Relaxed structures from a DFT study of the aqueous cleavage of the In-P bond of In(OH)2(H2O)-PH2 (a cluster model of InP) by HF2⁻; 3 further explicit waters

They can include metastable forms and fragments. Learned potentials proposed many of the starting structures.

The reactants' complex (2 F, 13 H, 1 In, 6 O and 1 P atoms, charge -1, singlet), relaxed in B3LYP-D4 in a continuum of water:
23
pbc="F F F"
O -0.255 -1.579 -0.402
In -0.697 -0.099 1.193
O 0.357 1.638 0.741
O -2.368 0.517 -0.358
P -2.163 -0.894 3.055
F 2.29 -1.695 -0.28
F -1.406 -0.57 -2.43
O 1.369 -0.935 1.963
O 2.294 0.878 -1.008
O 0.633 0.927 -3.263
H 0.743 -1.684 -0.495
H -0.238 2.274 0.315
H -2.435 1.482 -0.439
H -2.067 0.176 -1.262
H -2.99 0.262 3.011
H -1.307 -0.37 4.064
H -0.632 -1.262 -1.282
H 1.87 -1.246 1.143
H 1.906 -0.229 2.356
H 1.611 1.206 -0.365
H 2.374 -0.082 -0.788
H -0.137 0.377 -2.978
H 1.246 0.908 -2.491

The products' complex (2 F, 13 H, 1 In, 6 O and 1 P atoms, charge -1, singlet), relaxed in B3LYP-D4 in a continuum of water:
23
pbc="F F F"
O -2.258 -0.064 -0.913
In -0.636 -1.135 -0.178
O 0.537 0.843 -0.413
O -1.194 1.989 -2.189
P -2.459 2.123 1.841
F 0.617 -1.911 -1.659
F -1.665 -2.948 0.02
O 2.932 -1.143 1.503
O 2.838 -0.452 -1.174
O 0.274 -1.206 1.688
H -2.939 -0.666 -1.248
H 0.099 1.374 -1.125
H -1.019 1.773 -3.117
H -1.72 1.215 -1.832
H -1.643 2.694 0.831
H -1.591 1.027 2.083
H 1.44 0.603 -0.738
H 1.936 -1.211 1.607
H 3.265 -2.037 1.67
H 2.996 -0.722 -0.237
H 2.154 -1.09 -1.482
H -0.043 -1.982 2.174
H -1.924 2.925 2.886

An intermediate (2 F, 13 H, 1 In, 6 O and 1 P atoms, charge -1, singlet), relaxed in B3LYP-D4 in a continuum of water:
23
pbc="F F F"
O -0.928 0.484 -1.095
In -0.013 1.123 0.847
O 1.316 -0.443 1.224
O 1.633 -1.682 -1.184
P -0.384 3.424 1.778
F 1.088 0.512 -2.663
F -1.639 0.081 1.81
O -1.733 -2.505 1.622
O 1.782 1.829 -0.605
O -1.109 -2.216 -1.054
H -0.21 0.526 -1.804
H 0.883 -1.088 1.804
H 1.501 -0.926 -1.806
H 1.574 -1.254 -0.287
H -0.027 4.075 0.565
H -1.775 3.406 1.481
H -1.689 -1.519 1.758
H -1.301 -2.425 -0.108
H -1.009 -2.868 2.155
H 1.696 2.779 -0.783
H 1.616 1.37 -1.488
H -0.124 -2.196 -1.117
H -1.146 -0.489 -1.05

An intermediate (2 F, 13 H, 1 In, 6 O and 1 P atoms, charge -1, singlet), relaxed in B3LYP-D4 in a continuum of water:
23
pbc="F F F"
O 0.004 -1.221 -1.219
In 1.379 0.454 -0.572
O 0.45 1.436 1.029
O -1.603 -1.806 0.775
P 3.494 0.738 -1.905
F 2.091 -1.073 0.806
F 0.055 1.551 -1.91
O -2.52 1.35 -1.682
O 0.487 -2.139 2.531
O -2.172 0.855 1.047
H -0.558 -0.908 -1.947
H 1.147 -1.758 1.886
H -1.899 -0.875 0.948
H -0.634 -1.49 -0.478
H 4.328 0.828 -0.756
H 3.343 2.147 -2.034
H 0.847 1.124 1.856
H -2.913 2.206 -1.909
H -1.538 1.467 -1.812
H 0.763 -3.057 2.671
H -0.928 -1.989 1.474
H -1.204 1.099 1.086
H -2.419 1.058 0.115

An intermediate (2 F, 13 H, 1 In, 6 O and 1 P atoms, charge -1, singlet), relaxed in B3LYP-D4 in a continuum of water:
23
pbc="F F F"
O 0.639 1.444 -1.743
In 0.326 -0.575 -0.683
O -1.644 -0.652 -1.458
O -0.463 0.734 1.068
P -0.383 -2.759 0.854
F 1.157 -1.618 -2.307
F 0.32 3.025 0.191
O 2.168 -0.45 0.333
O 2.734 2.123 1.011
O -3.109 0.285 0.515
H 1.546 1.53 -2.078
H -1.706 -0.084 -2.241
H -1.45 0.669 1.04
H -0.234 1.683 0.836
H 0.295 -3.974 0.627
H -1.717 -3.214 0.834
H 0.534 2.17 -1.037
H 2.582 1.171 0.765
H 2.854 -0.857 -0.218
H -0.188 -2.629 2.244
H 1.889 2.555 0.75
H -3.499 -0.466 0.986
H -2.65 -0.112 -0.289
